Relaxed surfaces of Sn2Te2SSeGe2 (Pmc21)

Miller indices refer to the conventional cell with roughly a = 4.2 Å, b = 8.8 Å, c = 11.7 Å. A slab's termination, or an adsorbate's site, needn't be the most stable one. Unless it was free, the lattice is the bulk crystal's, which may come from another functional.

A (010) slab (8 Ge, 4 S, 4 Se, 8 Sn and 8 Te atoms), relaxed in r2SCAN+rVV10:
32
Lattice="4.083 0 0 0 11.6716 0 0 0 33.4549" pbc="T T F"
Sn 0 7.006 7.514
Te 0 4.315 8.606
Ge 2.042 10.098 8.995
S 2.042 7.683 9.063
Ge 2.042 4.546 10.473
Se 2.042 2.057 10.797
Te 0 10.28 10.839
Sn 0 7.31 11.642
Sn 0 1.596 12.596
Te 0 4.468 13.425
Se 2.042 7.862 13.419
Ge 2.042 10.366 13.632
Ge 2.042 4.439 15.291
Te 0 10.392 15.49
S 2.042 2.089 15.55
Sn 0 7.414 16.266
Sn 0 1.578 17.188
S 2.042 7.924 17.904
Te 0 4.556 17.965
Ge 2.042 10.275 18.164
Ge 2.042 4.53 19.823
Se 2.042 2.026 20.036
Te 0 10.304 20.03
Sn 0 7.432 20.859
Sn 0 1.474 21.813
Te 0 4.444 22.616
Se 2.042 7.893 22.658
Ge 2.042 10.381 22.982
S 2.042 1.847 24.392
Ge 2.042 4.262 24.46
Te 0 10.15 24.849
Sn 0 1.17 25.94

A (011) slab (8 Ge, 4 S, 4 Se, 8 Sn and 8 Te atoms), relaxed in r2SCAN+rVV10 with the first 16 atoms held:
32
Lattice="4.083 0 0 0 14.8093 0 0 0 27.1275" pbc="T T F"
S 2.042 12.084 10.745
Te 0 0.68 11.114
Ge 2.042 8.242 11.34
Sn 0 4.635 11.551
Sn 0 12.697 12.363
Ge 2.042 1.818 12.596
Se 2.042 6.124 12.692
Te 0 9.404 12.803
Se 2.042 14.803 14.324
Te 0 3.458 14.775
Ge 2.042 10.954 14.951
Sn 0 7.516 15.21
Sn 0 0.74 16.045
S 2.042 8.937 16.197
Ge 2.042 4.583 16.274
Te 0 12.136 16.405
Se 2.042 9.188 7.195
Te 0 12.635 7.529
Ge 2.042 6.685 7.576
Sn 0 2.093 8.465
Sn 0 9.994 8.873
Ge 2.042 13.735 9.004
S 2.042 3.487 9.246
Te 0 6.725 9.426
S 2.042 2.818 17.908
Te 0 6.445 18.351
Ge 2.042 8.236 18.607
Ge 2.042 14.221 18.689
Sn 0 10.64 18.88
Sn 0 3.237 19.553
Se 2.042 12.046 20.022
Te 0 0.341 20.278
